Relaxed structures from a DFT study of an adlayer of HCOO on Rh(111)

They can include metastable forms and reference structures, such as a clean host or a free molecule. Learned potentials proposed many of the starting structures, and made any amorphous part.

A slab (C10H10O20Rh64), relaxed in rev-vdW-DF2 with the first 32 atoms held:
104
Lattice="10.7803 0 0 -5.3901 9.336 0 0 0 25" pbc="T T F"
Rh 0 1.556 6
Rh 2.695 1.556 6
Rh 5.39 1.556 6
Rh 8.085 1.556 6
Rh -1.347 3.89 6
Rh 1.347 3.89 6
Rh 4.043 3.89 6
Rh 6.738 3.89 6
Rh -2.695 6.224 6
Rh 0 6.224 6
Rh 2.695 6.224 6
Rh 5.39 6.224 6
Rh -4.043 8.558 6
Rh -1.348 8.558 6
Rh 1.348 8.558 6
Rh 4.043 8.558 6
Rh 1.347 0.778 8.2
Rh 4.043 0.778 8.2
Rh 6.738 0.778 8.2
Rh 9.433 0.778 8.2
Rh 0 3.112 8.2
Rh 2.695 3.112 8.2
Rh 5.39 3.112 8.2
Rh 8.085 3.112 8.2
Rh -1.347 5.446 8.2
Rh 1.347 5.446 8.2
Rh 4.043 5.446 8.2
Rh 6.738 5.446 8.2
Rh -2.695 7.78 8.2
Rh 0 7.78 8.2
Rh 2.695 7.78 8.2
Rh 5.39 7.78 8.2
Rh -1.35 2.338 10.388
Rh 4.022 2.325 10.369
Rh 6.735 2.333 10.379
Rh 1.333 2.353 10.386
Rh -2.696 4.677 10.374
Rh -0.006 4.681 10.411
Rh 2.676 4.672 10.396
Rh 5.381 4.664 10.38
Rh -1.344 7.012 10.412
Rh 1.334 7.003 10.411
Rh 4.033 7.012 10.39
Rh 6.724 6.995 10.374
Rh -2.696 9.33 10.396
Rh -0.012 9.328 10.402
Rh 2.705 9.332 10.387
Rh 5.383 9.334 10.402
Rh 2.657 1.548 12.531
Rh 8.087 1.544 12.53
Rh 0 1.565 12.53
Rh 5.37 1.578 12.507
Rh -1.376 3.883 12.533
Rh 4.048 3.861 12.504
Rh 6.752 3.889 12.532
Rh -2.708 6.231 12.516
Rh 2.704 6.235 12.541
Rh 5.361 6.196 12.537
Rh -4.027 8.521 12.521
Rh 1.366 8.577 12.535
Rh 1.323 3.915 12.577
Rh 0.012 6.253 12.597
Rh -1.333 8.589 12.636
Rh 4.072 8.568 12.601
O 5.258 1.754 14.527
O 4.107 3.675 14.537
O 1.567 3.99 14.517
O -0.158 6.077 14.535
O -2.856 6.323 14.537
O -3.98 8.271 14.541
O 1.455 8.795 14.549
O 7.94 1.434 14.565
O 2.414 1.454 14.557
O 0.155 1.569 14.562
O -1.595 3.831 14.558
O 6.923 3.913 14.581
O 5.147 6.051 14.575
O 2.887 6.203 14.577
O 4.272 8.662 14.597
O -1.194 8.646 14.658
C 7.293 0.496 15.114
C 1.278 1.44 15.121
C 4.682 2.715 15.112
C 8.064 3.887 15.133
C 4.005 6.008 15.13
C -3.475 7.261 15.108
C 1.183 4.035 15.78
C -0.068 6.569 15.761
H 0.096 3.967 15.95
H 0.733 7.307 15.918
C 4.225 8.572 15.898
C -1.399 9.095 15.88
H 7.122 0.567 16.201
H 1.266 1.329 16.218
H 4.664 2.695 16.215
H 8.084 3.921 16.237
H 3.984 5.822 16.218
H -3.562 7.208 16.207
H -2.455 9.106 16.21
H 3.249 8.206 16.293
O 4.867 0.078 16.67
O 2.001 4.109 16.686
O -0.801 6.17 16.652
O 5.129 8.831 16.68

A slab (C11H11O22Rh64), relaxed in rev-vdW-DF2 with the first 32 atoms held:
108
Lattice="10.7803 0 0 -5.3901 9.336 0 0 0 25" pbc="T T F"
Rh 0 1.556 6
Rh 2.695 1.556 6
Rh 5.39 1.556 6
Rh 8.085 1.556 6
Rh -1.347 3.89 6
Rh 1.347 3.89 6
Rh 4.043 3.89 6
Rh 6.738 3.89 6
Rh -2.695 6.224 6
Rh 0 6.224 6
Rh 2.695 6.224 6
Rh 5.39 6.224 6
Rh -4.043 8.558 6
Rh -1.348 8.558 6
Rh 1.348 8.558 6
Rh 4.043 8.558 6
Rh 1.347 0.778 8.2
Rh 4.043 0.778 8.2
Rh 6.738 0.778 8.2
Rh 9.433 0.778 8.2
Rh 0 3.112 8.2
Rh 2.695 3.112 8.2
Rh 5.39 3.112 8.2
Rh 8.085 3.112 8.2
Rh -1.347 5.446 8.2
Rh 1.347 5.446 8.2
Rh 4.043 5.446 8.2
Rh 6.738 5.446 8.2
Rh -2.695 7.78 8.2
Rh 0 7.78 8.2
Rh 2.695 7.78 8.2
Rh 5.39 7.78 8.2
Rh 2.683 0.016 10.413
Rh 5.364 0.017 10.374
Rh 1.355 2.325 10.421
Rh 4.035 2.339 10.418
Rh 9.426 2.307 10.386
Rh 6.724 2.365 10.36
Rh -2.677 4.658 10.357
Rh 0.001 4.651 10.381
Rh 2.703 4.664 10.395
Rh 5.388 4.688 10.383
Rh -4.03 7.007 10.372
Rh -1.36 7 10.399
Rh 1.33 7.004 10.368
Rh 4.049 7.008 10.361
Rh 2.675 9.328 10.386
Rh 5.383 9.328 10.396
Rh -0.011 1.523 12.539
Rh 5.414 1.591 12.533
Rh 8.054 1.558 12.524
Rh 6.779 3.945 12.53
Rh -2.668 6.193 12.532
Rh 0 6.189 12.531
Rh 2.702 6.244 12.509
Rh 5.372 6.27 12.539
Rh -4.054 8.547 12.541
Rh -1.377 8.543 12.541
Rh 1.278 8.541 12.53
Rh 2.701 1.547 12.626
Rh -1.3 3.816 12.554
Rh 1.383 3.91 12.556
Rh 4.064 3.924 12.576
Rh 3.973 8.564 12.57
O 6.77 1.775 14.188
O 7.559 5.085 14.173
H 2.784 6.657 14.311
O 4.76 3.797 14.45
O -0.121 1.492 14.572
O 2.837 1.805 14.58
O -1.278 3.427 14.633
O 1.408 4.202 14.596
O 0.031 5.99 14.585
O 5.432 6.492 14.605
O -4.134 8.395 14.568
O -1.305 8.482 14.576
O 0.95 8.504 14.577
O 3.654 8.524 14.606
C 3.114 7.491 15.135
C -0.712 2.431 15.176
C 0.719 5.101 15.162
C 6.035 7.461 15.158
C -0.181 8.419 15.151
C 6.626 1.688 15.502
C 7.715 5.107 15.514
C 4.336 4.188 15.646
H 3.345 4.663 15.685
C 2.422 1.419 15.792
H 5.569 1.647 15.82
H 2.465 0.333 15.974
H 7.237 4.235 15.993
O -2.528 6.019 16.097
O 7.557 1.68 16.294
H -0.712 2.377 16.276
H 0.733 5.116 16.267
O 2.909 7.179 16.283
H 6.019 7.497 16.26
H -0.186 8.345 16.252
O 2.092 2.23 16.635
O 5.026 3.997 16.634
O 4.781 9.303 17.634
O 4.766 0.634 17.754
H 6.795 1.833 17.925
C 3.823 9.055 18.263
C 5.145 1.295 18.706
O 6.294 1.955 18.782
O 2.879 8.823 18.907
H 4.556 1.419 19.633

A slab (C11H11O22Rh64), relaxed in rev-vdW-DF2 with the first 32 atoms held:
108
Lattice="10.7803 0 0 -5.3901 9.336 0 0 0 25" pbc="T T F"
Rh 0 1.556 6
Rh 2.695 1.556 6
Rh 5.39 1.556 6
Rh 8.085 1.556 6
Rh -1.347 3.89 6
Rh 1.347 3.89 6
Rh 4.043 3.89 6
Rh 6.738 3.89 6
Rh -2.695 6.224 6
Rh 0 6.224 6
Rh 2.695 6.224 6
Rh 5.39 6.224 6
Rh -4.043 8.558 6
Rh -1.348 8.558 6
Rh 1.348 8.558 6
Rh 4.043 8.558 6
Rh 1.347 0.778 8.2
Rh 4.043 0.778 8.2
Rh 6.738 0.778 8.2
Rh 9.433 0.778 8.2
Rh 0 3.112 8.2
Rh 2.695 3.112 8.2
Rh 5.39 3.112 8.2
Rh 8.085 3.112 8.2
Rh -1.347 5.446 8.2
Rh 1.347 5.446 8.2
Rh 4.043 5.446 8.2
Rh 6.738 5.446 8.2
Rh -2.695 7.78 8.2
Rh 0 7.78 8.2
Rh 2.695 7.78 8.2
Rh 5.39 7.78 8.2
Rh 0 0.012 10.42
Rh 2.694 0.029 10.383
Rh -1.317 2.329 10.401
Rh 1.361 2.337 10.414
Rh 4.052 2.35 10.395
Rh 6.761 2.332 10.386
Rh -2.677 4.65 10.379
Rh -0.003 4.664 10.406
Rh 2.69 4.697 10.382
Rh 5.391 4.684 10.383
Rh -1.359 6.986 10.394
Rh 1.319 6.994 10.397
Rh 4.02 7.024 10.386
Rh 6.733 7.005 10.366
Rh -0.016 9.333 10.36
Rh 2.701 9.319 10.375
Rh 8.109 1.546 12.494
Rh 5.422 1.565 12.511
Rh 1.368 3.894 12.518
Rh 4.036 3.918 12.52
Rh 6.697 3.886 12.513
Rh -2.733 6.163 12.517
Rh 5.355 6.235 12.505
Rh -1.372 8.542 12.508
Rh -3.994 8.56 12.505
Rh 1.288 8.564 12.5
Rh 0.096 1.555 12.634
Rh 2.779 1.573 12.646
Rh -1.33 3.855 12.595
Rh -0.041 6.223 12.607
Rh 2.627 6.282 12.579
Rh 4.038 8.557 12.743
O 8.64 0.633 14.235
O 4.831 7.244 14.202
O 5.681 1.451 14.537
O -1.637 3.554 14.523
O 1.568 3.899 14.495
O 6.548 4.024 14.531
O 3.829 4.136 14.516
O -3.025 5.931 14.52
O -1.558 8.351 14.522
O -3.793 8.475 14.521
O 1.038 8.669 14.515
O 0.224 1.637 14.631
O -0.276 6.01 14.568
O 2.405 6.295 14.583
O 2.949 1.497 14.684
C 5.997 0.364 15.099
C 2.678 4.129 15.063
C 7.179 4.962 15.105
C -2.683 8.316 15.1
C 8.504 1.024 15.508
C 5.11 7.309 15.533
H 8.004 2.007 15.598
C -1.116 3.735 15.742
H 2.86 7.941 15.745
C 3.604 1.664 15.828
H -0.087 4.095 15.789
C -0.414 6.599 15.755
C 2.53 6.893 15.752
C 0.691 1.428 15.856
H 4.204 2.579 15.936
H 0.289 7.406 15.973
H 4.867 8.294 15.961
H 0.781 0.368 16.142
H 5.907 0.325 16.2
H 2.642 4.243 16.159
H 7.28 4.916 16.197
O 5.474 6.351 16.167
H -2.687 8.118 16.181
O 8.862 0.372 16.465
O -1.218 6.223 16.588
O 3.526 0.852 16.739
O 0.926 2.305 16.664
O -1.79 3.442 16.715
O 2.28 6.312 16.797

A slab (C11H11O22Rh64), relaxed in rev-vdW-DF2 with the first 32 atoms held:
108
Lattice="10.7803 0 0 -5.3901 9.336 0 0 0 25" pbc="T T F"
Rh 0 1.556 6
Rh 2.695 1.556 6
Rh 5.39 1.556 6
Rh 8.085 1.556 6
Rh -1.347 3.89 6
Rh 1.347 3.89 6
Rh 4.043 3.89 6
Rh 6.738 3.89 6
Rh -2.695 6.224 6
Rh 0 6.224 6
Rh 2.695 6.224 6
Rh 5.39 6.224 6
Rh -4.043 8.558 6
Rh -1.348 8.558 6
Rh 1.348 8.558 6
Rh 4.043 8.558 6
Rh 1.347 0.778 8.2
Rh 4.043 0.778 8.2
Rh 6.738 0.778 8.2
Rh 9.433 0.778 8.2
Rh 0 3.112 8.2
Rh 2.695 3.112 8.2
Rh 5.39 3.112 8.2
Rh 8.085 3.112 8.2
Rh -1.347 5.446 8.2
Rh 1.347 5.446 8.2
Rh 4.043 5.446 8.2
Rh 6.738 5.446 8.2
Rh -2.695 7.78 8.2
Rh 0 7.78 8.2
Rh 2.695 7.78 8.2
Rh 5.39 7.78 8.2
Rh 2.679 9.326 10.342
Rh 0.004 0.012 10.402
Rh 2.691 0.021 10.387
Rh -1.319 2.329 10.395
Rh 1.362 2.336 10.413
Rh 4.047 2.349 10.399
Rh 6.75 2.33 10.379
Rh -2.679 4.645 10.386
Rh 0 4.664 10.41
Rh 2.696 4.699 10.392
Rh 5.39 4.678 10.393
Rh -1.36 6.982 10.398
Rh 1.326 6.99 10.402
Rh 4.031 7.023 10.415
Rh 6.727 6.993 10.387
Rh -0.029 9.329 10.363
Rh 8.094 1.546 12.49
Rh 5.416 1.56 12.511
Rh 1.372 3.896 12.521
Rh 4.038 3.913 12.529
Rh 6.72 3.868 12.52
Rh -2.731 6.143 12.526
Rh -4.023 8.542 12.505
Rh -1.379 8.529 12.515
Rh 1.288 8.564 12.496
Rh 0.1 1.536 12.621
Rh 2.775 1.562 12.649
Rh -1.315 3.846 12.593
Rh -0.024 6.219 12.615
Rh 2.671 6.3 12.603
Rh 5.339 6.275 12.56
Rh 4.011 8.607 12.567
O 8.669 0.545 14.183
O 5.675 1.44 14.535
O -1.555 3.5 14.511
O 1.558 3.917 14.504
O 3.825 4.025 14.528
O 6.637 3.954 14.535
O -2.924 5.859 14.532
O 5.29 6.229 14.532
O -1.595 8.308 14.524
O -3.834 8.409 14.496
O 1.043 8.661 14.516
O 0.245 1.58 14.603
O -0.206 6.014 14.581
O 2.556 6.363 14.589
O 2.927 1.446 14.686
C 6.001 0.357 15.098
C 2.679 4.029 15.078
C 7.171 4.956 15.105
H 4.695 8.112 15.102
C -2.727 8.247 15.089
C 8.529 0.943 15.457
H 8.066 1.943 15.543
C 5.172 7.176 15.452
C 3.574 1.577 15.84
C -1.116 3.718 15.758
C -0.376 6.6 15.766
C 2.553 6.817 15.833
C 0.622 1.326 15.858
H -0.096 4.096 15.855
H 4.187 2.481 15.971
H 0.296 7.435 15.982
H 2.861 7.868 15.975
H 0.583 0.264 16.15
H 5.92 0.323 16.201
H 2.647 4.094 16.177
H 7.095 5.02 16.202
H -2.754 8.03 16.165
O 8.852 0.273 16.413
O -1.164 6.198 16.6
O 5.514 6.985 16.602
O 3.48 0.75 16.733
O 0.901 2.192 16.662
O -1.84 3.423 16.692
O 2.245 6.117 16.783

A slab (C11H11O22Rh64), relaxed in rev-vdW-DF2 with the first 32 atoms held:
108
Lattice="10.7803 0 0 -5.3901 9.336 0 0 0 25" pbc="T T F"
Rh 0 1.556 6
Rh 2.695 1.556 6
Rh 5.39 1.556 6
Rh 8.085 1.556 6
Rh -1.347 3.89 6
Rh 1.347 3.89 6
Rh 4.043 3.89 6
Rh 6.738 3.89 6
Rh -2.695 6.224 6
Rh 0 6.224 6
Rh 2.695 6.224 6
Rh 5.39 6.224 6
Rh -4.043 8.558 6
Rh -1.348 8.558 6
Rh 1.348 8.558 6
Rh 4.043 8.558 6
Rh 1.347 0.778 8.2
Rh 4.043 0.778 8.2
Rh 6.738 0.778 8.2
Rh 9.433 0.778 8.2
Rh 0 3.112 8.2
Rh 2.695 3.112 8.2
Rh 5.39 3.112 8.2
Rh 8.085 3.112 8.2
Rh -1.347 5.446 8.2
Rh 1.347 5.446 8.2
Rh 4.043 5.446 8.2
Rh 6.738 5.446 8.2
Rh -2.695 7.78 8.2
Rh 0 7.78 8.2
Rh 2.695 7.78 8.2
Rh 5.39 7.78 8.2
Rh 1.337 7.016 10.344
Rh 4.065 6.998 10.345
Rh 2.686 0.019 10.398
Rh 5.372 0.039 10.383
Rh 8.073 0.007 10.392
Rh 1.344 2.33 10.397
Rh 4.034 2.348 10.431
Rh 6.723 2.337 10.444
Rh 9.4 2.32 10.398
Rh -0.015 4.656 10.362
Rh 2.705 4.66 10.37
Rh 5.397 4.66 10.416
Rh 8.078 4.668 10.414
Rh -4.017 6.998 10.389
Rh -1.357 7.001 10.388
Rh 5.376 9.335 10.386
Rh -0.015 1.551 12.518
Rh -1.324 3.861 12.523
Rh 1.377 3.915 12.52
Rh 0.026 6.197 12.487
Rh 2.705 6.24 12.451
Rh 5.416 6.257 12.529
Rh 3.988 8.534 12.545
Rh -4.058 8.562 12.519
Rh -1.365 8.555 12.511
Rh 1.293 8.559 12.489
Rh 2.664 1.541 12.601
Rh 8.07 1.504 12.649
Rh 5.371 1.586 12.627
Rh 4.035 3.935 12.616
Rh 6.75 3.916 12.59
Rh -2.661 6.233 12.626
H 2.793 6.462 14.239
O -0.038 1.722 14.514
O -1.163 3.686 14.53
O 6.938 3.753 14.51
O 1.447 4.209 14.55
O 0.215 6.074 14.505
O -4.314 8.536 14.527
O -1.224 8.454 14.527
O 1.023 8.497 14.492
O 5.274 1.651 14.594
O 2.624 1.75 14.563
O 4.187 4.3 14.559
O -2.447 6.078 14.619
O 5.54 6.484 14.566
O 3.695 8.307 14.562
O 8.114 1.451 14.658
C -0.585 2.71 15.096
C 0.822 5.153 15.115
C 3.091 7.289 15.056
C 5.918 7.559 15.111
C -0.091 8.357 15.078
C 7.011 4.259 15.73
C 8.168 0.848 15.845
C 2.291 1.283 15.753
C 3.847 4.134 15.82
C -2.218 6.587 15.823
H 2.414 0.203 15.898
C 5.367 1.671 15.908
H 6.309 5.093 15.918
H 2.957 3.495 16.023
H 7.325 0.179 16.069
H -2.825 7.471 16.096
H -0.513 2.738 16.192
H 0.81 5.184 16.216
O 2.809 7.003 16.191
H 5.765 7.647 16.203
H -0.066 8.162 16.16
H 6.129 2.353 16.316
O 7.656 3.746 16.624
O -1.451 6.107 16.634
O 4.691 0.984 16.662
O 9.019 1.05 16.689
O 1.921 2.022 16.655
O 4.469 4.638 16.745

A slab (C12H12O24Rh64), relaxed in rev-vdW-DF2 with the first 32 atoms held:
112
Lattice="10.7803 0 0 -5.3901 9.336 0 0 0 25" pbc="T T F"
Rh 0 1.556 6
Rh 2.695 1.556 6
Rh 5.39 1.556 6
Rh 8.085 1.556 6
Rh -1.347 3.89 6
Rh 1.347 3.89 6
Rh 4.043 3.89 6
Rh 6.738 3.89 6
Rh -2.695 6.224 6
Rh 0 6.224 6
Rh 2.695 6.224 6
Rh 5.39 6.224 6
Rh -4.043 8.558 6
Rh -1.348 8.558 6
Rh 1.348 8.558 6
Rh 4.043 8.558 6
Rh 1.347 0.778 8.2
Rh 4.043 0.778 8.2
Rh 6.738 0.778 8.2
Rh 9.433 0.778 8.2
Rh 0 3.112 8.2
Rh 2.695 3.112 8.2
Rh 5.39 3.112 8.2
Rh 8.085 3.112 8.2
Rh -1.347 5.446 8.2
Rh 1.347 5.446 8.2
Rh 4.043 5.446 8.2
Rh 6.738 5.446 8.2
Rh -2.695 7.78 8.2
Rh 0 7.78 8.2
Rh 2.695 7.78 8.2
Rh 5.39 7.78 8.2
Rh 2.684 0.003 10.374
Rh 5.406 0.017 10.388
Rh 8.075 0.004 10.418
Rh -1.348 2.347 10.417
Rh 1.314 2.333 10.351
Rh 4.039 2.349 10.354
Rh 6.748 2.363 10.388
Rh -2.683 4.667 10.415
Rh -0.013 4.678 10.388
Rh 2.702 4.666 10.369
Rh 5.401 4.692 10.397
Rh -4.049 7.021 10.41
Rh -1.329 7.027 10.376
Rh 1.361 7.017 10.407
Rh 4.041 7.004 10.388
Rh 5.346 9.333 10.377
Rh 2.654 1.576 12.474
Rh 5.403 1.575 12.49
Rh 8.068 1.561 12.538
Rh 4.05 3.795 12.545
Rh 1.33 3.861 12.49
Rh 0.022 6.217 12.539
Rh 2.666 6.211 12.533
Rh -2.639 6.257 12.489
Rh -4.085 8.617 12.546
Rh -1.357 8.601 12.517
Rh -0.036 1.537 12.568
Rh -1.331 3.893 12.628
Rh 6.781 3.918 12.641
Rh 5.497 6.28 12.621
Rh 3.958 8.546 12.615
Rh 1.303 8.55 12.651
O 4.103 5.341 13.905
O 4.878 2.388 14.24
O 0.473 0.423 14.297
O 7.753 1.666 14.481
O 2.547 1.801 14.502
O 1.396 3.717 14.495
O 0.079 6.135 14.533
H 2.104 6.136 14.468
O -2.496 6.355 14.483
O 6.14 6.985 14.543
O -1.192 8.953 14.462
O -1.444 3.934 14.607
O 6.544 4.317 14.633
O 3.839 8.07 14.577
O 1.316 8.635 14.679
H -3.148 8.753 14.758
H 9.713 1.685 15.007
C 2.019 2.78 15.09
C -3.56 6.629 15.105
C 1.208 6.041 15.172
C 4.139 5.299 15.345
C -2.195 8.827 15.3
C 8.693 1.757 15.39
H 6.06 1.309 15.472
C 5.117 1.876 15.478
C 0.603 0.417 15.645
C -1.033 4.272 15.85
H 4.627 6.193 15.769
C 6.662 4.051 15.928
O 3.6 4.426 15.932
C 3.72 8.291 15.868
C 0.747 8.469 15.875
H -0.11 7.792 15.97
H -4.543 8.768 16.059
H 2.094 2.816 16.181
H 7.159 3.108 16.235
H -0.101 3.777 16.164
H -3.514 6.628 16.206
H 2.965 9.033 16.202
O 0.425 1.384 16.352
O 1.364 5.959 16.367
O 4.452 2.078 16.457
O -2.093 8.782 16.507
O 8.439 1.902 16.578
O -1.686 4.951 16.604
O 4.359 7.683 16.72
O 6.224 4.802 16.785
O 1.204 9.029 16.858

A slab (C12H12O24Rh64), relaxed in rev-vdW-DF2 with the first 32 atoms held:
112
Lattice="10.7803 0 0 -5.3901 9.336 0 0 0 25" pbc="T T F"
Rh 0 1.556 6
Rh 2.695 1.556 6
Rh 5.39 1.556 6
Rh 8.085 1.556 6
Rh -1.347 3.89 6
Rh 1.347 3.89 6
Rh 4.043 3.89 6
Rh 6.738 3.89 6
Rh -2.695 6.224 6
Rh 0 6.224 6
Rh 2.695 6.224 6
Rh 5.39 6.224 6
Rh -4.043 8.558 6
Rh -1.348 8.558 6
Rh 1.348 8.558 6
Rh 4.043 8.558 6
Rh 1.347 0.778 8.2
Rh 4.043 0.778 8.2
Rh 6.738 0.778 8.2
Rh 9.433 0.778 8.2
Rh 0 3.112 8.2
Rh 2.695 3.112 8.2
Rh 5.39 3.112 8.2
Rh 8.085 3.112 8.2
Rh -1.347 5.446 8.2
Rh 1.347 5.446 8.2
Rh 4.043 5.446 8.2
Rh 6.738 5.446 8.2
Rh -2.695 7.78 8.2
Rh 0 7.78 8.2
Rh 2.695 7.78 8.2
Rh 5.39 7.78 8.2
Rh 2.679 4.671 10.345
Rh 5.388 4.67 10.312
Rh 2.683 0.019 10.409
Rh 5.385 0.017 10.407
Rh 8.091 0.011 10.426
Rh 10.772 0.002 10.425
Rh 1.318 2.328 10.388
Rh 4.034 2.347 10.36
Rh 6.751 2.321 10.357
Rh 9.429 2.321 10.434
Rh -0.025 4.679 10.387
Rh 8.075 4.658 10.392
Rh -1.365 7.025 10.402
Rh 1.333 7.019 10.391
Rh 4.024 7.022 10.352
Rh 6.716 7.004 10.377
Rh 4.015 3.912 12.446
Rh 5.39 1.563 12.511
Rh 1.327 3.895 12.498
Rh 6.745 3.889 12.497
Rh -2.711 6.212 12.512
Rh -0.004 6.231 12.547
Rh 2.663 6.234 12.497
Rh 5.38 6.206 12.474
Rh -4.018 8.528 12.542
Rh 0.016 1.526 12.634
Rh 8.106 1.539 12.646
Rh 2.691 1.594 12.556
Rh -1.367 3.901 12.552
Rh 4.039 8.523 12.583
Rh -1.342 8.576 12.583
Rh 1.353 8.571 12.578
O 5.585 3.052 14.082
O 4.287 5.494 14.121
O 1.424 3.879 14.527
O -3.059 6.124 14.525
O -1.226 9.243 14.504
O 7.761 1.817 14.644
O 2.879 2.165 14.586
O -0.065 6.244 14.552
H 1.976 6.159 14.62
O -3.93 8.201 14.563
O 4.263 8.42 14.569
O 1.447 8.583 14.687
O -0.04 1.602 14.772
O -1.402 4 14.761
C 2.201 3.086 15.131
C -3.551 7.132 15.122
C 1.036 6.128 15.249
C 5.777 2.86 15.382
C 4.529 5.346 15.434
H 9.037 0.626 15.706
C 4.044 7.874 15.742
H 1.391 0.496 15.76
C 0.557 1.197 15.789
C 8.218 1.327 15.791
H 5.233 1.981 15.758
C -1.576 4.616 15.751
H 5.495 5.756 15.757
H 3.166 7.212 15.841
C -1.498 9.076 15.772
C 1.23 8.851 15.874
O 6.393 3.632 16.104
H 2.24 3.17 16.226
O 3.753 4.804 16.188
H -3.724 7.046 16.206
H 3.929 0.703 16.329
O -1.73 8.034 16.369
O 7.124 0.52 16.524
O 1.08 6.049 16.462
H 0.607 8.209 16.517
O 4.751 8.129 16.711
O 8.541 2.262 16.769
O -1.733 5.086 16.801
H 7.782 2.895 16.86
O 0.262 1.616 16.989
H -0.615 2.116 17
O 3.991 2.514 18.089
C 4.55 3.428 18.567
O 5.11 4.321 19.064

A slab (C12H12O24Rh64), relaxed in rev-vdW-DF2 with the first 32 atoms held:
112
Lattice="10.7803 0 0 -5.3901 9.336 0 0 0 25" pbc="T T F"
Rh 0 1.556 6
Rh 2.695 1.556 6
Rh 5.39 1.556 6
Rh 8.085 1.556 6
Rh -1.347 3.89 6
Rh 1.347 3.89 6
Rh 4.043 3.89 6
Rh 6.738 3.89 6
Rh -2.695 6.224 6
Rh 0 6.224 6
Rh 2.695 6.224 6
Rh 5.39 6.224 6
Rh -4.043 8.558 6
Rh -1.348 8.558 6
Rh 1.348 8.558 6
Rh 4.043 8.558 6
Rh 1.347 0.778 8.2
Rh 4.043 0.778 8.2
Rh 6.738 0.778 8.2
Rh 9.433 0.778 8.2
Rh 0 3.112 8.2
Rh 2.695 3.112 8.2
Rh 5.39 3.112 8.2
Rh 8.085 3.112 8.2
Rh -1.347 5.446 8.2
Rh 1.347 5.446 8.2
Rh 4.043 5.446 8.2
Rh 6.738 5.446 8.2
Rh -2.695 7.78 8.2
Rh 0 7.78 8.2
Rh 2.695 7.78 8.2
Rh 5.39 7.78 8.2
Rh -2.693 4.679 10.332
Rh 2.692 0.025 10.376
Rh 5.388 0.004 10.405
Rh 1.318 2.328 10.398
Rh 4.019 2.33 10.386
Rh 6.731 2.315 10.355
Rh 9.429 2.326 10.351
Rh -0.01 4.664 10.406
Rh 2.687 4.66 10.412
Rh 5.393 4.652 10.393
Rh -4.039 7.011 10.364
Rh -1.359 7.028 10.367
Rh 1.347 7.016 10.394
Rh 4.068 6.986 10.367
Rh 2.707 9.323 10.402
Rh 5.389 9.33 10.39
Rh 8.078 1.522 12.499
Rh 5.367 1.573 12.546
Rh -1.362 3.904 12.518
Rh 6.748 3.88 12.485
Rh -2.683 6.228 12.526
Rh 5.437 6.198 12.546
Rh -0.045 6.25 12.522
Rh -4.041 8.565 12.518
Rh -0.044 1.521 12.576
Rh 2.642 1.59 12.561
Rh 1.307 3.885 12.606
Rh 4.064 3.895 12.561
Rh 2.718 6.233 12.559
Rh 4.051 8.495 12.564
Rh -1.375 8.565 12.556
Rh 1.316 8.576 12.608
H 1.326 5.608 13.434
O 8.101 3.432 14.117
H 3.071 6.392 14.356
H -3.59 8.616 14.405
O -0.765 1.528 14.505
O 2.413 1.743 14.627
O 5.322 1.812 14.59
O 4.26 3.811 14.622
O -2.782 6.107 14.588
O 5.741 6.077 14.61
O 4.129 8.173 14.593
O -1.531 8.617 14.58
O 1.669 9.071 14.621
O 1.268 3.69 14.691
C 3.507 7.2 15.144
C 1.842 2.702 15.229
C 4.807 2.81 15.174
C 6.871 6.085 15.174
C -2.672 8.635 15.167
C 8.251 3.515 15.434
C -0.503 0.934 15.637
H 0.467 0.418 15.744
C 1.072 9.164 15.721
H -1.484 3.658 15.755
O 0.242 6.316 15.805
H 0.056 8.786 15.87
O 7.304 3.452 16.204
H 1.843 2.665 16.334
H 4.82 2.799 16.276
H 6.899 6.087 16.277
O 3.271 6.953 16.301
O -2.931 8.653 16.349
H 7.993 0.662 16.599
O 9.506 1.005 16.603
C 0.578 5.595 16.664
O 7.021 0.346 16.763
O 0.919 4.868 17.511
O -1.975 5.75 17.829
H 7.582 3.756 17.908
O 4.097 4.266 18.022
C 4.685 5.258 18.222
O 1.757 1.458 18.381
O 5.288 6.238 18.425
O 7.631 4.103 18.847
C -2.464 5.249 18.823
C 1.78 0.414 18.912
O -3.586 8.721 19.462
H -2.403 5.693 19.835
